Relaxed structures: Im-3m Mo(110) on R-3c Al2O3(0001)

11 cells of Mo(110) on 4 of Al2O3(0001), with [1-15] along [10-10]; the film is strained by +3.9% and −2.5% in the plane and −0.6% along its normal. The learned potential PET-MAD placed the film on the substrate, for up to three pairs of terminations. DFT then relaxed up to 6 Å on each side of the interface, with the rest of the substrate held and the rest of the film rigid, and the same atoms of each slab alone.

The interface (Al64Mo66O96), relaxed in r2SCAN+rVV10:
226
Lattice="0 8.2256 0 -9.4981 0 0 0 0 43.2" pbc="T T F"
Al -4.748 2.742 7.195
Al 0.001 2.742 7.195
Al -7.123 6.855 7.195
Al -2.374 6.855 7.195
O -6.249 0.062 7.388
O -1.5 0.062 7.388
O -8.694 1.268 7.388
O -3.945 1.268 7.388
O -6.427 2.781 7.387
O -1.678 2.781 7.387
O -8.623 4.175 7.388
O -3.874 4.175 7.388
O -6.32 5.381 7.388
O -1.571 5.381 7.388
O -8.802 6.894 7.387
O -4.053 6.894 7.387
Al -7.123 1.37 8.27
Al -2.374 1.37 8.27
Al -4.749 5.483 8.27
Al 0 5.483 8.27
Al -4.749 0 8.534
Al 0 0 8.534
Al -7.123 4.112 8.534
Al -2.374 4.112 8.534
O -7.861 0.089 9.534
O -3.112 0.089 9.534
O -5.646 1.371 9.535
O -0.896 1.371 9.535
O -7.864 2.649 9.534
O -3.115 2.649 9.534
O -5.486 4.202 9.534
O -0.737 4.202 9.534
O -8.02 5.484 9.535
O -3.271 5.484 9.535
O -5.489 6.762 9.534
O -0.74 6.762 9.534
Al -4.749 2.741 10.409
Al 0 2.741 10.409
Al -7.123 6.854 10.409
Al -2.375 6.854 10.409
Al -7.124 1.371 10.866
Al -2.375 1.371 10.866
Al -4.749 5.484 10.866
Al 0 5.484 10.866
O -8.771 1.482 11.711
O -4.022 1.482 11.711
O -6.203 2.742 11.711
O -1.454 2.742 11.711
O -8.771 4.001 11.711
O -4.022 4.001 11.711
O -6.396 5.595 11.711
O -1.647 5.595 11.711
O -8.578 6.855 11.711
O -3.829 6.855 11.711
O -6.396 8.114 11.711
O -1.647 8.114 11.711
Al -4.749 0 12.55
Al 0 0 12.55
Al -7.124 4.113 12.55
Al -2.375 4.113 12.55
Al -4.749 2.742 13.032
Al 0 2.742 13.032
Al -7.124 6.855 13.032
Al -2.375 6.855 13.032
O -8.044 0 13.87
O -3.295 0 13.87
O -5.476 1.26 13.87
O -0.727 1.26 13.87
O -7.851 2.853 13.87
O -3.102 2.853 13.87
O -5.669 4.113 13.87
O -0.92 4.113 13.87
O -7.851 5.372 13.87
O -3.102 5.372 13.87
O -5.476 6.966 13.87
O -0.727 6.966 13.87
Al -7.124 1.371 14.708
Al -2.375 1.371 14.708
Al -4.749 5.484 14.708
Al 0 5.484 14.708
Al -4.749 0 15.191
Al 0 0 15.191
Al -7.124 4.113 15.191
Al -2.375 4.113 15.191
O -6.396 0.111 16.029
O -1.647 0.111 16.029
O -8.578 1.371 16.029
O -3.829 1.371 16.029
O -6.396 2.631 16.029
O -1.647 2.631 16.029
O -8.771 4.224 16.029
O -4.022 4.224 16.029
O -6.203 5.484 16.029
O -1.454 5.484 16.029
O -8.771 6.743 16.029
O -4.022 6.743 16.029
Al -4.749 2.742 16.867
Al 0 2.742 16.867
Al -7.124 6.855 16.867
Al -2.375 6.855 16.867
Al -7.124 1.371 17.35
Al -2.375 1.371 17.35
Al -4.749 5.484 17.35
Al 0 5.484 17.35
O -5.476 1.482 18.188
O -0.727 1.482 18.188
O -8.044 2.742 18.188
O -3.295 2.742 18.188
O -5.476 4.001 18.188
O -0.727 4.001 18.188
O -7.851 5.595 18.188
O -3.102 5.595 18.188
O -5.669 6.855 18.188
O -0.92 6.855 18.188
O -7.851 8.114 18.188
O -3.102 8.114 18.188
Al -9.496 0.005 19.026
Al -7.121 4.113 19.014
Al -2.377 4.111 19.03
Al -4.751 8.223 19.008
Al -9.494 2.747 19.511
Al -4.753 2.735 19.506
Al -7.129 6.855 19.5
Al -2.369 6.853 19.508
O -6.219 0.003 20.336
O -6.411 2.834 20.331
O -6.385 5.381 20.322
O -1.476 0.015 20.37
O -8.755 1.286 20.37
O -4.002 1.263 20.356
O -1.627 2.831 20.396
O -8.618 4.129 20.372
O -3.825 4.099 20.367
O -1.642 5.381 20.4
O -4.002 6.923 20.364
O -8.778 6.968 20.355
Al -7.114 1.394 21.326
Al -4.759 5.451 21.32
Al -2.374 1.345 21.354
Al -0.006 5.513 21.356
Al -9.483 0.007 21.622
Al -7.127 4.15 21.588
Al -2.367 4.075 21.639
Al -4.769 8.21 21.575
O -5.54 4.181 22.416
O -7.897 0.135 22.509
O -3.23 0.073 22.525
O -5.633 1.292 22.473
O -7.798 2.769 22.534
O -8.002 5.492 22.455
O -5.438 6.777 22.458
O -0.742 6.845 22.506
O -0.831 1.31 22.55
O -3.042 2.638 22.551
O -0.815 4.238 22.614
O -3.264 5.331 22.604
Al -2.428 6.817 22.934
Al -7.089 6.882 22.944
Al -4.758 2.726 22.958
Al -9.47 2.758 22.971
Mo -2.571 2.122 25.031
Mo -6.734 0.612 25.054
Mo -7.649 3.447 25.121
Mo -0.747 4.304 25.084
Mo -3.309 5.097 25.066
Mo -4.146 8.094 25.074
Mo -9.454 1.189 25.196
Mo -5.832 5.781 25.223
Mo -8.492 6.428 25.236
Mo -1.528 7.285 25.335
Mo -5.067 2.829 25.47
Mo -0.324 2.766 27.246
Mo -6.316 7.302 27.238
Mo -2.027 0.568 27.317
Mo -4.606 1.263 27.326
Mo -7.251 2.02 27.289
Mo -2.86 3.561 27.287
Mo -8.094 4.998 27.278
Mo -1.182 5.758 27.321
Mo -3.738 6.533 27.276
Mo -8.886 8.015 27.307
Mo -5.486 4.337 27.38
Mo -6.768 0.544 29.518
Mo -9.364 1.288 29.52
Mo -2.447 2.051 29.497
Mo -5.046 2.794 29.529
Mo -7.654 3.519 29.508
Mo -0.733 4.281 29.514
Mo -3.315 5.043 29.522
Mo -5.91 5.784 29.5
Mo -8.495 6.526 29.503
Mo -1.589 7.28 29.51
Mo -4.196 8.023 29.507
Mo -2.025 0.547 31.73
Mo -4.615 1.295 31.73
Mo -7.205 2.043 31.73
Mo -0.298 2.791 31.73
Mo -2.888 3.538 31.73
Mo -5.478 4.286 31.73
Mo -8.069 5.034 31.73
Mo -1.161 5.782 31.73
Mo -3.752 6.53 31.73
Mo -6.342 7.277 31.73
Mo -8.932 8.025 31.73
Mo -6.77 0.545 33.951
Mo -9.361 1.293 33.951
Mo -2.453 2.041 33.951
Mo -5.043 2.788 33.951
Mo -7.634 3.536 33.951
Mo -0.726 4.284 33.951
Mo -3.316 5.032 33.951
Mo -5.907 5.779 33.951
Mo -8.497 6.527 33.951
Mo -1.589 7.275 33.951
Mo -4.18 8.023 33.951
Mo -2.023 0.548 36.037
Mo -4.614 1.296 36.037
Mo -7.204 2.044 36.037
Mo -0.296 2.792 36.037
Mo -2.887 3.54 36.037
Mo -5.477 4.287 36.037
Mo -8.067 5.035 36.037
Mo -1.16 5.783 36.037
Mo -3.75 6.531 36.037
Mo -6.34 7.279 36.037
Mo -8.931 8.026 36.037

The strained slab of Im-3m Mo(110) alone (Mo66), relaxed in r2SCAN+rVV10:
66
Lattice="0 8.2256 0 -9.4981 0 0 0 0 24" pbc="T T F"
Mo -6.778 0.54 6.583
Mo -9.369 1.288 6.583
Mo -2.461 2.035 6.583
Mo -5.051 2.783 6.583
Mo -7.641 3.531 6.583
Mo -0.734 4.279 6.583
Mo -3.324 5.027 6.583
Mo -5.915 5.775 6.583
Mo -8.505 6.522 6.583
Mo -1.597 7.27 6.583
Mo -4.188 8.017 6.583
Mo -2.029 0.54 8.671
Mo -4.619 1.288 8.671
Mo -7.21 2.036 8.671
Mo -0.302 2.784 8.671
Mo -2.892 3.532 8.671
Mo -5.483 4.279 8.671
Mo -8.073 5.027 8.671
Mo -1.165 5.775 8.671
Mo -3.756 6.523 8.671
Mo -6.346 7.271 8.671
Mo -8.937 8.018 8.671
Mo -6.778 0.54 10.891
Mo -9.369 1.288 10.892
Mo -2.461 2.036 10.891
Mo -5.051 2.783 10.892
Mo -7.642 3.531 10.891
Mo -0.734 4.279 10.891
Mo -3.325 5.027 10.891
Mo -5.915 5.775 10.892
Mo -8.505 6.522 10.891
Mo -1.598 7.27 10.891
Mo -4.188 8.018 10.891
Mo -2.029 0.54 13.097
Mo -4.62 1.288 13.097
Mo -7.21 2.036 13.097
Mo -0.302 2.784 13.097
Mo -2.893 3.532 13.097
Mo -5.483 4.279 13.097
Mo -8.073 5.027 13.097
Mo -1.166 5.775 13.097
Mo -3.756 6.523 13.097
Mo -6.346 7.27 13.097
Mo -8.937 8.018 13.097
Mo -6.775 0.538 15.317
Mo -9.365 1.286 15.317
Mo -2.458 2.034 15.317
Mo -5.048 2.781 15.317
Mo -7.638 3.529 15.317
Mo -0.731 4.277 15.317
Mo -3.321 5.025 15.317
Mo -5.911 5.773 15.317
Mo -8.502 6.52 15.317
Mo -1.594 7.268 15.317
Mo -4.184 8.016 15.317
Mo -2.028 0.542 17.403
Mo -4.618 1.29 17.403
Mo -7.209 2.037 17.403
Mo -0.301 2.785 17.403
Mo -2.891 3.533 17.403
Mo -5.482 4.281 17.403
Mo -8.072 5.028 17.403
Mo -1.164 5.776 17.403
Mo -3.755 6.524 17.403
Mo -6.345 7.272 17.403
Mo -8.935 8.02 17.403
